Relaxed structures from a DFT study of the asymmetric 54.0° grain boundary (-2 -11 8)/(-4 -1 2) (Σ63) in fluorite CoSi2

They can include metastable forms and reference structures, such as a clean host or a free molecule. Learned potentials proposed many of the starting structures, and made any amorphous part.

A form of the boundary (164 Co and 328 Si atoms), relaxed in r2SCAN:
492
Lattice="9.9445 0 -0.0065 0 19.5305 -0.0015 1.9609 7.7201 31.9645" pbc="T T T"
Si 2.482 14.673 0.026
Co 3.923 16.461 0.1
Si 0.358 8.484 0.18
Si 5.333 18.279 0.191
Co 1.768 10.302 0.294
Si 8.159 2.346 0.382
Co 9.6 4.146 0.436
Si 3.198 12.092 0.42
Si 1.053 5.976 0.548
Si 6.051 15.724 0.607
Co 7.454 17.555 0.719
Si 3.902 9.588 0.757
Si 8.879 19.36 0.774
Si 1.782 3.428 0.926
Co 5.341 11.386 0.872
Si 6.758 13.212 0.991
Co 3.18 5.247 1.058
Si 4.611 7.045 1.132
Si 9.583 16.815 1.203
Si 2.494 0.911 1.337
Co 1.069 18.625 1.254
Si 7.477 10.671 1.368
Si 5.312 4.52 1.526
Co 8.884 12.484 1.5
Co 6.758 6.332 1.571
Si 0.353 14.297 1.585
Si 8.182 8.153 1.734
Si 3.205 17.917 1.722
Si 6.022 2.008 1.942
Co 4.623 19.715 1.869
Si 1.054 11.739 1.955
Co 2.49 13.554 2.021
Si 8.89 5.603 2.066
Si 3.931 15.362 2.126
Co 0.343 7.414 2.244
Si 1.721 9.226 2.299
Co 8.153 1.276 2.421
Si 6.742 18.981 2.366
Si 9.606 3.065 2.467
Si 4.64 12.846 2.509
Si 2.44 6.666 2.678
Co 6.066 14.65 2.67
Si 7.451 16.475 2.728
Co 3.868 8.505 2.8
Si 5.35 10.327 2.893
Si 0.368 20.105 2.856
Co 1.802 2.382 2.991
Si 3.181 4.201 3.105
Si 6.094 7.789 3.178
Si 8.165 13.881 3.161
Co 9.574 15.712 3.29
Si 1.102 17.534 3.254
Co 7.461 9.599 3.418
Si 3.914 1.634 3.493
Si 6.812 5.169 3.524
Si 8.84 11.414 3.536
Co 5.296 3.462 3.602
Si 1.809 15.01 3.649
Co 3.239 16.832 3.762
Si 9.575 8.825 3.93
Si 4.638 18.668 3.899
Co 1.013 10.653 4.032
Si 2.468 12.489 4.003
Si 7.442 2.708 4.066
Co 8.914 4.519 4.097
Si 3.184 10.091 4.235
Si 0.322 6.359 4.274
Si 5.351 16.081 4.296
Si 8.156 19.736 4.42
Si 4.133 7.129 4.521
Co 6.763 17.88 4.486
Si 1.089 3.827 4.609
Co 4.642 11.803 4.565
Si 6.079 13.599 4.701
Si 8.92 17.28 4.734
Co 2.467 5.69 4.878
Co 0.409 19.01 4.879
Si 1.791 1.352 5.025
Co 6.144 6.557 5.128
Si 6.733 11.009 5.097
Si 4.552 4.788 5.325
Si 9.596 14.601 5.263
Si 2.547 18.307 5.345
Si 7.469 8.465 5.393
Co 8.146 12.812 5.358
Si 5.302 2.437 5.638
Si 0.349 12.107 5.645
Co 3.934 20.153 5.616
Co 1.843 13.896 5.665
Si 3.255 15.789 5.739
Si 8.201 5.903 5.807
Co 3.126 8.501 5.842
Si 6.057 19.397 5.999
Co 7.403 1.632 6.109
Si 8.844 3.487 6.082
Co 9.541 7.749 6.078
Si 3.98 13.268 6.054
Si 1.038 9.637 6.167
Si 4.403 10.481 6.342
Si 9.562 20.495 6.33
Si 5.295 8.061 6.524
Co 5.382 15.084 6.495
Si 6.645 16.949 6.529
Si 1.636 6.923 6.582
Co 0.995 2.791 6.652
Si 2.378 4.542 6.913
Si 7.499 14.353 6.872
Si 0.485 18.134 6.914
Si 1.055 15.53 6.995
Si 6.039 5.586 7.096
Co 6.541 9.873 7.132
Si 3.089 2.034 7.175
Si 8.257 11.518 7.34
Co 2.51 17.188 7.431
Si 2.076 12.279 7.452
Co 4.509 3.764 7.56
Si 3.607 19.121 7.551
Si 6.662 3.007 7.699
Si 8.728 9.093 7.688
Co 8.079 4.734 7.781
Co 2.673 10.089 7.752
Co 3.191 14.574 7.756
Si 3.356 7.911 8.04
Si 8.486 17.27 7.992
Co 8.94 2.3 8.119
Si 9.583 6.561 8.073
Co 5.488 20.439 8.068
Co 9.155 15.118 8.211
Si 4.592 16.503 8.192
Si 5.416 13.918 8.431
Si 9.911 13.058 8.632
Si 9.703 19.693 8.636
Co 0.561 4.434 8.655
Co 5.551 7.667 8.719
Si 4.786 9.838 8.674
Si 1.212 2.155 8.905
Si 6.304 11.734 8.932
Si 6.277 18.455 8.85
Co 1.83 6.64 9.031
Si 1.279 8.89 9.107
Co 1.998 19.499 9.151
Si 6.414 5.612 9.318
Si 1.343 15.178 9.263
Si 2.879 4.481 9.357
Co 2.017 13.078 9.53
Si 7.523 20.66 9.502
Si 7.691 7.75 9.627
Si 7.733 14.159 9.655
Si 2.7 17.422 9.737
Si 2.721 10.954 9.803
Co 8.376 11.971 9.799
Co 8.567 5.629 9.95
Co 8.302 18.518 9.883
Si 4.182 19.571 10.049
Si 9.052 3.372 10.139
Si 4.075 6.575 10.133
Si 9.136 9.86 10.2
Si 9.117 16.326 10.219
Si 4.08 13.051 10.324
Co 4.91 17.321 10.315
Co 4.888 4.405 10.385
Co 4.887 10.935 10.584
Si 5.543 21.788 10.647
Si 5.607 15.214 10.741
Co 1.404 3.341 10.84
Si 0.71 5.538 10.8
Si 5.584 8.733 10.826
Si 10.501 18.51 10.773
Si 10.508 11.981 10.862
Co 1.276 9.803 11.141
Co 1.3 16.369 11.123
Si 2.037 20.662 11.204
Si 2.014 7.643 11.298
Si 7.037 4.431 11.376
Si 7.022 10.939 11.372
Si 6.982 17.392 11.371
Si 2.02 14.189 11.508
Co 7.666 21.776 11.533
Co 7.732 8.769 11.63
Co 7.703 15.22 11.638
Si 3.464 3.319 11.873
Si 8.424 13.048 11.922
Si 3.475 16.353 11.931
Si 8.403 19.618 11.905
Si 8.442 6.6 11.975
Si 3.432 9.808 11.986
Co 4.178 20.647 12.057
Co 4.13 7.614 12.17
Co 4.197 14.199 12.232
Si 4.887 18.476 12.409
Si 9.858 21.811 12.388
Si 4.869 5.449 12.463
Si 9.831 8.726 12.585
Si 4.877 12.007 12.589
Si 9.823 15.246 12.551
Co 10.562 19.654 12.73
Co 10.587 6.565 12.812
Co 10.526 13.071 12.859
Si 1.352 4.367 12.996
Si 6.283 20.694 13.041
Si 6.275 7.652 13.074
Si 6.309 14.169 13.127
Si 1.323 17.477 13.111
Si 1.307 10.902 13.159
Co 6.998 5.493 13.374
Co 7.02 11.999 13.391
Co 6.994 18.526 13.355
Si 7.719 3.307 13.627
Si 2.758 19.626 13.6
Si 2.758 6.555 13.689
Si 7.714 9.818 13.685
Si 2.746 13.072 13.688
Si 7.712 16.349 13.662
Co 3.452 4.374 13.928
Co 3.481 17.459 13.922
Co 3.448 10.894 13.995
Si 4.152 8.701 14.241
Si 9.141 18.548 14.208
Si 4.179 21.737 14.155
Si 9.135 5.494 14.256
Si 9.13 11.964 14.288
Si 4.173 15.28 14.257
Co 9.842 16.372 14.536
Co 9.862 22.856 14.466
Co 9.829 9.796 14.592
Si 5.578 4.41 14.829
Si 5.59 10.887 14.828
Si 5.595 17.444 14.819
Si 10.566 20.694 14.786
Si 10.555 7.627 14.867
Si 10.552 14.189 14.852
Co 6.286 8.717 15.107
Co 6.3 15.269 15.129
Co 6.298 21.772 15.079
Si 6.999 6.548 15.428
Si 2.028 9.787 15.42
Si 7.004 13.089 15.416
Si 2.047 16.353 15.364
Si 7.009 19.608 15.391
Si 2.029 22.868 15.415
Co 2.761 20.703 15.647
Co 2.745 7.621 15.721
Co 2.752 14.173 15.681
Si 3.479 18.538 15.948
Si 3.454 5.447 15.996
Si 8.405 8.71 16.018
Si 3.45 11.995 16.002
Si 8.434 15.254 15.965
Si 8.431 21.801 15.97
Co 9.14 19.627 16.245
Co 9.123 6.545 16.319
Co 9.132 13.075 16.286
Si 9.857 17.461 16.546
Si 4.886 20.7 16.539
Si 9.856 4.38 16.552
Si 4.876 7.64 16.575
Si 9.837 10.896 16.602
Si 4.881 14.159 16.55
Co 5.584 11.979 16.837
Co 5.586 5.476 16.887
Co 5.599 18.531 16.859
Si 6.289 9.804 17.147
Si 1.332 13.06 17.115
Si 6.295 16.361 17.138
Si 1.329 19.621 17.1
Si 6.306 22.839 17.138
Si 1.318 6.554 17.18
Co 2.042 10.877 17.431
Co 2.055 17.452 17.374
Co 2.023 4.392 17.5
Si 7.711 11.968 17.709
Si 2.755 15.285 17.678
Si 7.733 18.547 17.725
Si 2.749 21.754 17.711
Si 7.705 5.511 17.811
Si 2.744 8.7 17.759
Co 8.403 9.789 18.044
Co 8.436 16.355 17.971
Co 8.433 22.874 18.039
Si 4.172 10.899 18.304
Si 9.139 14.176 18.278
Si 4.17 17.43 18.281
Si 9.127 20.693 18.278
Si 4.165 23.941 18.34
Si 9.126 7.622 18.366
Co 4.89 8.722 18.611
Co 4.864 15.249 18.575
Co 4.886 21.755 18.592
Si 5.576 13.08 18.839
Si 10.577 16.346 18.807
Si 5.602 6.554 18.925
Si 10.562 9.771 18.856
Si 5.609 19.596 18.893
Si 10.533 22.881 18.97
Co 1.359 14.177 19.108
Co 1.322 7.594 19.236
Co 1.297 20.683 19.154
Si 2.061 12.002 19.415
Si 7.007 15.241 19.378
Si 2.053 18.522 19.382
Si 7.015 21.799 19.503
Si 2.026 5.437 19.578
Si 6.997 8.772 19.557
Co 7.687 13.05 19.734
Co 7.754 19.634 19.796
Co 7.706 6.601 19.909
Si 8.41 10.895 20.035
Si 3.46 14.2 20.045
Si 8.453 17.44 19.98
Si 3.443 20.648 19.991
Si 3.481 7.63 20.061
Si 8.42 23.929 20.094
Co 4.181 12.028 20.328
Co 4.152 18.479 20.337
Co 4.218 5.472 20.433
Si 9.864 13.059 20.458
Si 4.902 9.856 20.596
Si 4.863 16.309 20.594
Si 4.848 22.817 20.591
Si 9.871 19.606 20.669
Si 9.848 6.586 20.762
Co 10.584 10.879 20.844
Co 10.608 17.445 20.825
Si 1.377 15.267 21.104
Si 6.3 18.515 21.14
Co 10.48 23.907 21.127
Si 1.384 8.738 21.193
Si 6.278 12.034 21.226
Si 11.174 21.711 21.167
Si 6.342 5.46 21.319
Co 6.997 16.314 21.382
Si 7.804 14.197 21.642
Co 6.996 22.843 21.581
Co 6.974 9.927 21.652
Si 2.768 10.922 21.748
Si 2.748 17.388 21.766
Si 7.809 20.673 21.834
Si 2.832 23.876 21.827
Si 7.703 7.677 21.918
Co 3.317 21.619 22.017
Co 3.582 8.73 22.083
Si 9.185 9.826 22.229
Co 3.509 15.277 22.167
Si 9.163 16.294 22.163
Si 4.152 13.089 22.312
Si 4.193 19.498 22.339
Co 9.867 14.17 22.436
Si 4.361 6.588 22.465
Si 5.47 21.636 22.648
Si 9.005 22.767 22.609
Si 10.541 12.07 22.703
Co 9.886 7.749 22.815
Si 10.605 18.358 22.859
Co 10.054 20.608 22.935
Si 5.58 15.514 23.034
Si 5.608 8.793 23.116
Si 10.672 25.093 23.061
Co 6.333 19.582 23.247
Si 2.181 7.555 23.33
Si 1.973 14.19 23.334
Si 7.099 17.41 23.292
Co 11.323 22.814 23.311
Si 6.468 13.33 23.536
Si 7.292 10.745 23.774
Co 2.73 12.13 23.755
Co 2.944 24.948 23.847
Co 6.397 6.81 23.898
Si 8.529 19.337 23.926
Si 2.301 20.687 23.893
Si 3.398 9.978 23.974
Co 8.693 12.674 24.211
Co 9.211 17.159 24.215
Co 3.805 22.514 24.185
Si 3.156 18.155 24.278
Si 5.222 24.241 24.267
Si 8.277 8.127 24.415
Co 7.375 23.484 24.407
Co 9.374 10.06 24.536
Si 9.809 14.969 24.514
Si 3.627 15.731 24.626
Co 5.344 17.375 24.834
Si 8.795 25.214 24.792
Si 5.845 21.662 24.871
Si 10.829 11.718 24.971
Si 11.399 9.115 25.053
Si 4.386 12.895 25.095
Si 9.507 22.706 25.053
Co 10.889 24.458 25.314
Si 5.239 10.299 25.437
Si 6.589 19.187 25.442
Si 10.249 20.325 25.384
Co 6.502 12.164 25.471
Si 2.323 6.753 25.636
Si 7.481 16.767 25.625
Si 10.846 17.611 25.799
Si 7.905 13.98 25.912
Co 2.343 19.499 25.888
Si 3.04 23.761 25.884
Co 4.481 25.616 25.857
Si 5.827 7.851 25.967
Co 8.758 18.747 26.124
Si 8.629 11.46 26.227
Si 3.683 21.345 26.16
Co 10.041 13.352 26.301
Si 11.535 15.141 26.321
Si 6.582 24.811 26.328
Co 7.951 7.095 26.351
Si 9.337 8.941 26.621
Co 3.739 14.436 26.609
Si 4.415 18.783 26.574
Si 7.333 22.46 26.641
Si 2.288 12.647 26.703
Co 5.741 20.691 26.838
Si 5.152 16.24 26.869
Si 10.093 25.896 26.942
Co 11.476 8.238 27.087
Co 9.418 21.558 27.088
Si 2.965 9.968 27.232
Si 5.805 13.649 27.265
Co 7.242 15.445 27.402
Si 7.751 20.119 27.445
Si 10.796 23.422 27.358
Si 3.728 7.512 27.547
Co 5.122 9.369 27.48
Si 6.533 11.167 27.67
Si 8.7 17.158 27.731
Si 11.563 20.889 27.693
Co 10.871 16.595 27.934
Co 2.971 22.73 27.869
Si 4.442 24.54 27.9
Si 9.417 14.76 27.963
Si 2.309 18.424 28.036
Si 7.246 8.58 28.067
Co 8.645 10.416 28.204
Si 10.076 12.238 28.317
Si 3.044 15.834 28.43
Si 5.072 22.079 28.442
Co 6.589 23.786 28.364
Co 4.423 17.649 28.548
Si 7.97 25.614 28.473
Si 10.783 9.714 28.713
Co 2.311 11.536 28.676
Si 3.719 13.367 28.805
Si 5.791 19.459 28.788
Si 8.704 23.047 28.861
Co 10.083 24.866 28.976
Si 11.516 7.143 29.11
Si 6.534 16.921 29.073
Si 4.433 10.773 29.238
Co 8.017 18.743 29.167
Co 5.818 12.598 29.296
Si 9.445 20.582 29.289
Si 7.244 14.402 29.457
Si 2.279 24.184 29.5
Co 3.731 25.972 29.545
Si 5.142 8.267 29.601
Si 10.163 18.022 29.668
Co 11.542 19.834 29.722
Si 7.954 11.886 29.841
Co 9.395 13.694 29.945
Si 2.994 21.645 29.9
Si 10.831 15.509 30.012
Si 5.862 25.24 30.025
Co 7.262 7.533 30.098
Si 8.679 9.331 30.245
Si 3.702 19.096 30.232
Si 11.531 12.951 30.381
Co 5.126 20.916 30.396
Si 6.572 22.728 30.44
Co 3 14.764 30.467
Si 4.408 16.577 30.598
Si 9.391 26.337 30.629
Co 10.815 8.624 30.712
Si 2.301 10.433 30.764
Si 7.273 20.203 30.834
Co 8.704 22.001 30.908
Si 5.127 14.036 30.975
Si 10.103 23.82 31.04
Co 6.544 15.862 31.094
Si 3.006 7.888 31.192
Co 4.431 9.693 31.248
Si 7.983 17.66 31.209
Si 5.833 11.524 31.36
Si 10.831 21.272 31.418
Si 8.687 15.156 31.546
Co 2.284 23.102 31.531
Si 3.725 24.902 31.585
Co 10.116 16.947 31.673
Si 6.552 8.969 31.775
Si 11.526 18.764 31.786
Co 7.962 10.787 31.866
Si 9.402 12.575 31.94

A form of the boundary (154 Co and 308 Si atoms), relaxed in r2SCAN:
462
Lattice="9.9445 0 0.0018 0 19.5305 0.0087 0.2873 4.5865 30.047" pbc="T T T"
Si 6.406 1.774 0.04
Si 1.423 11.565 0.06
Co 7.827 3.581 0.166
Si 9.228 5.401 0.346
Si 4.25 15.223 0.339
Si 2.136 9.033 0.442
Si 7.131 18.823 0.405
Co 3.555 10.854 0.549
Co 5.672 17.025 0.484
Si 9.948 2.856 0.728
Co 1.416 4.678 0.749
Si 4.971 12.676 0.724
Si 2.831 6.496 0.827
Si 7.805 16.27 0.907
Co 9.242 18.084 0.95
Si 0.715 0.371 1.104
Si 5.685 10.147 1.059
Si 3.554 3.946 1.192
Co 7.094 11.956 1.216
Co 4.976 5.76 1.279
Si 8.5 13.772 1.279
Si 6.398 7.572 1.443
Si 1.422 17.365 1.488
Si 4.278 1.447 1.578
Si 9.22 11.209 1.639
Co 0.711 13.048 1.652
Co 2.845 19.165 1.684
Si 7.111 5.058 1.783
Si 2.126 14.856 1.854
Co 8.519 6.879 1.964
Si 9.925 8.694 2.039
Co 6.404 0.679 2.071
Si 2.848 12.329 2.144
Si 4.963 18.416 2.149
Si 7.839 2.499 2.2
Si 0.712 6.134 2.406
Co 4.259 14.145 2.377
Co 2.111 7.957 2.47
Si 3.57 9.726 2.531
Si 5.652 15.953 2.525
Si 8.528 19.507 2.632
Co 9.952 1.783 2.823
Si 1.393 3.638 2.794
Si 4.258 7.266 2.857
Si 6.379 13.376 2.87
Si 9.239 16.991 2.946
Co 7.786 15.206 3.006
Co 5.7 9.044 3.06
Co 3.522 2.86 3.227
Si 7.066 10.878 3.243
Si 2.119 1.049 3.336
Si 4.985 4.666 3.281
Si 9.954 14.455 3.308
Si 5.697 2.229 3.629
Si 7.802 8.313 3.6
Si 0.768 11.853 3.577
Co 1.466 16.301 3.581
Co 9.19 10.126 3.737
Si 2.9 18.141 3.699
Co 7.17 3.999 3.811
Si 8.541 5.844 3.987
Si 1.413 9.408 4.114
Co 2.893 11.189 4.109
Si 3.555 15.488 4.064
Si 6.38 19.171 4.118
Si 4.244 13.035 4.355
Co 4.946 17.309 4.439
Si 9.295 3.263 4.456
Co 0.699 5.105 4.485
Si 2.062 6.959 4.537
Si 7.085 16.654 4.558
Si 4.947 10.431 4.712
Co 8.505 18.387 4.669
Si 2.825 4.339 4.81
Co 4.217 6.173 4.815
Si 9.973 0.758 4.856
Co 6.323 12.304 4.981
Si 7.921 14.015 4.962
Si 0.663 17.799 4.963
Si 5.644 7.952 5.053
Co 9.977 13.147 5.162
Si 3.55 1.815 5.296
Si 6.388 5.517 5.299
Si 8.447 11.51 5.399
Si 1.172 15.109 5.543
Co 5.743 1.259 5.598
Si 2.15 12.607 5.642
Co 2.104 19.459 5.585
Co 7.798 7.295 5.718
Si 9.165 9.157 5.833
Co 2.741 16.973 5.832
Si 7.231 3.025 5.863
Si 4.407 18.984 5.989
Si 9.937 6.57 6.117
Si 7.768 20.035 6.071
Co 1.31 8.474 6.226
Si 2.793 10.23 6.162
Co 3.353 14.452 6.169
Si 5.022 16.035 6.344
Si 0.79 4.124 6.544
Si 8.933 16.842 6.537
Si 3.474 7.499 6.562
Si 5.317 13.463 6.648
Co 9.323 2.113 6.703
Si 4.356 5.084 6.709
Co 4.881 9.321 6.689
Co 2.905 3.316 6.863
Si 6.322 11.176 6.918
Co 9.35 14.639 7.012
Si 1.604 1.531 7.143
Si 5.197 2.666 7.223
Si 6.973 8.758 7.174
Si 0.272 12.285 7.227
Si 7.083 15.006 7.283
Si 1.084 18.258 7.277
Co 6.506 4.684 7.369
Co 8.419 10.784 7.737
Co 6.163 19.706 7.709
Si 8.532 3.93 7.923
Si 7.967 6.42 7.868
Co 2.598 12.2 7.889
Si 1.816 14.354 7.868
Si 7.193 17.754 7.935
Co 3.112 18.698 7.961
Si 1.55 7.365 8.151
Si 3.518 16.447 8.218
Co 0.103 5.61 8.258
Co 2.875 5.596 8.288
Si 0.112 9.27 8.443
Si 3.651 10.061 8.419
Si 8.463 19.826 8.397
Si 8.366 13.104 8.479
Co 9.369 17.735 8.646
Si 4.892 12.189 8.812
Si 3.671 3.557 8.875
Co 5.946 10.006 8.938
Co 5.821 16.299 8.912
Si 9.89 2.185 8.976
Si 5.157 5.538 9.01
Si 9.923 15.502 9.037
Si 5.015 18.464 9.111
Co 5.781 3.266 9.382
Si 6.614 7.844 9.529
Si 1.527 11.068 9.491
Co 2.092 2.205 9.584
Si 1.488 4.428 9.621
Si 6.486 14.26 9.602
Si 1.544 17.59 9.575
Si 6.475 20.682 9.711
Co 2.182 8.933 9.759
Co 2.187 15.423 9.773
Co 8.885 7.659 9.899
Si 8.033 9.922 9.954
Si 2.89 13.242 10.04
Si 7.899 16.465 10.111
Si 2.941 19.641 10.087
Si 7.88 3.262 10.205
Si 3.023 6.772 10.188
Co 8.606 14.247 10.448
Co 8.635 20.682 10.502
Si 9.476 5.587 10.609
Si 4.406 8.913 10.569
Si 4.334 15.349 10.607
Si 4.34 2.168 10.776
Si 9.351 12.167 10.765
Si 9.353 18.559 10.786
Co 5.21 6.78 10.874
Co 5.056 13.144 10.852
Si 5.854 10.992 11.118
Co 5.029 19.557 11.089
Si 5.855 4.526 11.292
Si 0.896 7.708 11.25
Si 0.817 14.304 11.282
Si 5.779 17.401 11.256
Si 0.842 20.71 11.285
Co 1.518 12.101 11.472
Co 1.627 5.534 11.605
Co 1.551 18.567 11.598
Si 7.364 6.686 11.718
Si 2.267 3.343 11.824
Si 2.281 9.943 11.825
Si 7.175 13.131 11.891
Si 2.23 16.394 11.882
Si 7.186 19.618 11.918
Co 8.044 4.525 12.029
Co 7.984 10.93 11.995
Co 7.884 17.444 12.146
Si 8.733 8.785 12.246
Si 3.78 5.604 12.389
Si 3.661 12.1 12.387
Si 8.666 2.301 12.472
Si 8.626 15.303 12.478
Si 3.632 18.521 12.522
Co 4.441 9.942 12.603
Co 4.401 3.395 12.681
Co 4.373 16.349 12.698
Si 0.184 4.474 13.019
Si 5.159 7.774 12.963
Si 0.152 10.995 13.006
Si 5.081 14.191 12.973
Si 10.039 17.472 13.019
Si 5.094 20.734 13.074
Co 0.863 8.823 13.226
Co 0.867 2.293 13.274
Co 0.819 15.315 13.317
Si 6.564 3.413 13.527
Si 6.558 9.928 13.533
Si 1.609 6.673 13.587
Si 1.549 13.151 13.564
Si 6.488 16.358 13.622
Si 1.542 19.648 13.619
Co 7.322 7.756 13.749
Co 7.202 14.189 13.907
Co 7.231 20.761 13.896
Si 2.996 2.283 14.148
Si 8.005 5.576 14.098
Si 3.022 8.853 14.101
Si 7.971 12.025 14.106
Si 2.947 15.311 14.212
Si 7.913 18.555 14.186
Co 3.756 6.681 14.41
Co 3.671 13.142 14.447
Co 3.663 19.633 14.508
Si 4.428 4.493 14.708
Si 9.416 7.742 14.703
Si 4.451 10.99 14.68
Si 9.371 20.741 14.741
Si 9.344 14.234 14.775
Si 4.344 17.437 14.785
Co 0.181 5.573 15.013
Co 0.146 12.065 15.022
Co 10.056 18.557 15.031
Si 0.866 3.39 15.304
Si 5.893 6.694 15.26
Si 0.893 9.897 15.27
Si 0.821 16.389 15.342
Si 5.809 19.637 15.337
Si 5.786 13.141 15.365
Co 6.574 4.497 15.537
Co 6.566 10.989 15.598
Co 6.482 17.449 15.635
Si 7.291 8.819 15.833
Si 2.324 5.575 15.859
Si 2.266 12.106 15.939
Si 7.216 15.278 15.944
Si 2.233 18.555 15.947
Si 7.242 21.847 15.897
Co 3.007 3.37 16.149
Co 3.035 9.941 16.138
Co 2.915 16.374 16.296
Si 8.696 4.482 16.425
Si 3.749 7.772 16.423
Si 8.688 10.979 16.481
Si 3.679 14.203 16.512
Si 8.629 17.457 16.458
Si 3.673 20.718 16.518
Co 9.418 8.815 16.727
Co 9.374 15.307 16.819
Co 9.37 21.837 16.771
Si 5.143 3.396 16.971
Si 0.198 6.658 17.026
Si 10.086 13.136 17.039
Si 10.053 19.656 17.025
Si 5.156 9.94 17.072
Si 5.078 16.356 17.082
Co 5.865 7.781 17.347
Co 5.796 14.189 17.442
Co 5.836 20.735 17.364
Si 6.605 5.61 17.523
Si 1.612 8.828 17.567
Si 1.571 21.829 17.573
Si 6.576 12.031 17.658
Si 6.458 18.526 17.656
Si 1.504 15.346 17.799
Co 2.353 6.686 17.899
Co 2.253 13.2 18.049
Co 2.194 19.605 18.016
Si 3.051 4.513 18.127
Si 8.007 7.736 18.163
Si 3.062 10.999 18.154
Si 7.956 14.187 18.22
Si 7.97 20.787 18.221
Si 2.873 17.444 18.327
Co 8.686 5.563 18.447
Co 8.611 18.596 18.44
Co 8.719 12.029 18.573
Si 9.395 3.421 18.759
Si 4.458 6.729 18.789
Si 9.421 9.826 18.763
Si 9.341 16.422 18.795
Si 4.382 19.604 18.753
Si 4.383 13.139 18.927
Co 5.209 4.573 18.956
Co 5.181 10.986 19.193
Co 5.027 17.35 19.171
Si 0.885 5.572 19.259
Si 0.886 11.963 19.28
Si 5.897 21.962 19.268
Si 5.903 8.781 19.438
Si 0.762 18.543 19.436
Co 1.602 3.449 19.543
Si 5.831 15.217 19.476
Co 1.631 9.884 19.597
Si 2.358 20.868 19.84
Si 2.338 7.665 19.934
Si 7.215 17.358 19.857
Si 7.297 4.489 19.958
Si 7.347 10.888 20.004
Si 2.204 14.209 20.091
Co 1.352 16.471 20.146
Si 3.763 3.448 20.333
Co 8.051 8.707 20.271
Co 8.056 15.197 20.286
Si 3.752 9.87 20.443
Si 8.749 19.703 20.424
Si 8.693 6.541 20.469
Si 3.624 16.287 20.516
Co 8.145 21.925 20.461
Si 8.71 13.062 20.554
Co 4.456 20.865 20.663
Si 5.222 5.666 20.934
Si 0.314 8.628 21.008
Si 5.081 18.593 21.034
Co 4.416 7.831 21.133
Co 4.292 14.125 21.107
Si 0.347 21.945 21.069
Si 5.346 11.942 21.233
Si 6.566 20.574 21.17
Co 0.868 6.396 21.399
Si 1.774 4.304 21.648
Si 1.871 11.026 21.565
Si 6.586 14.069 21.626
Si 10.125 14.861 21.601
Si 6.719 7.684 21.826
Co 7.362 18.535 21.757
Co 10.135 18.52 21.787
Si 8.687 16.765 21.894
Co 7.125 5.432 22.084
Si 3.044 6.376 22.11
Si 1.705 20.201 22.121
Si 8.421 9.777 22.177
Co 7.639 11.931 22.156
Si 2.27 17.71 22.177
Co 4.074 4.424 22.336
Co 1.819 13.347 22.308
Co 3.731 19.446 22.676
Si 9.154 5.872 22.768
Si 3.155 9.124 22.762
Si 9.966 11.845 22.818
Si 5.041 21.465 22.822
Si 3.265 15.372 22.87
Si 8.633 22.6 22.902
Co 0.887 9.492 23.033
Si 3.916 12.955 23.127
Co 7.333 20.815 23.182
Si 5.881 19.046 23.336
Co 0.914 22.018 23.342
Si 4.92 10.668 23.397
Co 5.356 14.809 23.356
Si 1.304 7.289 23.508
Si 6.763 16.631 23.483
Si 9.448 20.006 23.501
Si 5.216 8.095 23.701
Co 8.927 15.656 23.819
Co 6.884 9.679 23.876
Si 7.444 13.901 23.883
Si 0.3 17.561 23.928
Si 2.469 4.096 23.974
Si 5.83 5.146 24.056
Co 7.496 7.158 24.213
Si 1.072 14.973 24.212
Si 3.006 21.105 24.182
Co 2.44 16.836 24.327
Si 8.088 11.523 24.403
Co 4.495 22.872 24.447
Co 8.134 4.671 24.46
Si 9.066 9.021 24.502
Si 1.79 12.62 24.646
Si 3.85 18.614 24.746
Si 6.687 22.316 24.749
Co 0.26 10.984 24.882
Si 4.593 16.179 24.992
Si 9.574 6.331 25.082
Si 2.316 10.115 25.082
Co 3.914 11.827 25.064
Si 0.264 3.842 25.18
Co 6.02 17.958 25.23
Si 7.413 19.792 25.234
Si 5.29 13.7 25.332
Co 1.733 5.744 25.376
Si 3.152 7.476 25.487
Si 8.175 17.172 25.508
Co 5.291 6.822 25.606
Co 9.538 19.026 25.56
Si 0.942 20.867 25.589
Si 5.993 11.096 25.69
Si 3.857 4.959 25.927
Co 7.344 12.942 25.936
Si 8.825 14.723 25.931
Si 6.683 8.642 25.981
Si 1.696 18.286 26.058
Co 3.068 20.131 26.234
Si 7.338 5.989 26.346
Co 1.047 14.005 26.308
Si 2.435 15.818 26.445
Si 4.54 21.902 26.416
Co 8.771 7.83 26.464
Si 9.47 12.278 26.468
Si 0.283 9.676 26.737
Si 8.119 23.081 26.709
Si 3.171 13.252 26.802
Si 5.252 19.464 26.764
Co 6.715 21.271 26.818
Co 2.451 8.924 27.038
Co 4.537 15.086 26.985
Si 0.999 7.139 27.098
Si 3.858 10.754 27.175
Si 5.979 16.865 27.188
Co 0.285 22.348 27.222
Si 8.844 20.493 27.251
Si 1.71 4.624 27.413
Si 4.585 8.177 27.52
Si 6.668 14.404 27.514
Co 8.126 16.173 27.575
Si 9.526 17.996 27.639
Co 5.978 9.985 27.667
Si 2.399 21.631 27.845
Si 5.274 5.714 27.896
Si 7.389 11.801 27.901
Si 0.313 15.436 28.006
Co 3.833 23.452 27.974
Co 1.718 17.251 28.081
Si 8.111 9.275 28.191
Si 3.126 19.072 28.262
Co 7.392 4.966 28.361
Co 9.526 11.082 28.393
Si 1.017 12.921 28.406
Si 5.959 22.684 28.466
Si 8.816 6.766 28.557
Si 3.84 16.558 28.602
Si 1.737 10.359 28.766
Co 3.143 12.174 28.828
Co 5.261 18.371 28.766
Si 6.683 20.184 28.853
Si 9.522 23.759 28.941
Si 4.553 13.983 28.986
Co 0.995 6.046 29.094
Si 2.433 7.86 29.138
Si 7.406 17.635 29.218
Si 5.266 11.454 29.321
Co 8.821 19.452 29.295
Si 0.289 21.275 29.317
Co 6.682 13.276 29.496
Si 3.106 5.308 29.64
Co 4.565 7.106 29.561
Si 8.101 15.097 29.603
Si 5.987 8.908 29.706
Si 1.009 18.729 29.699
Co 2.41 20.55 29.879
Si 8.815 12.565 29.985
Co 0.287 14.352 30.047
Si 3.832 22.356 30.005
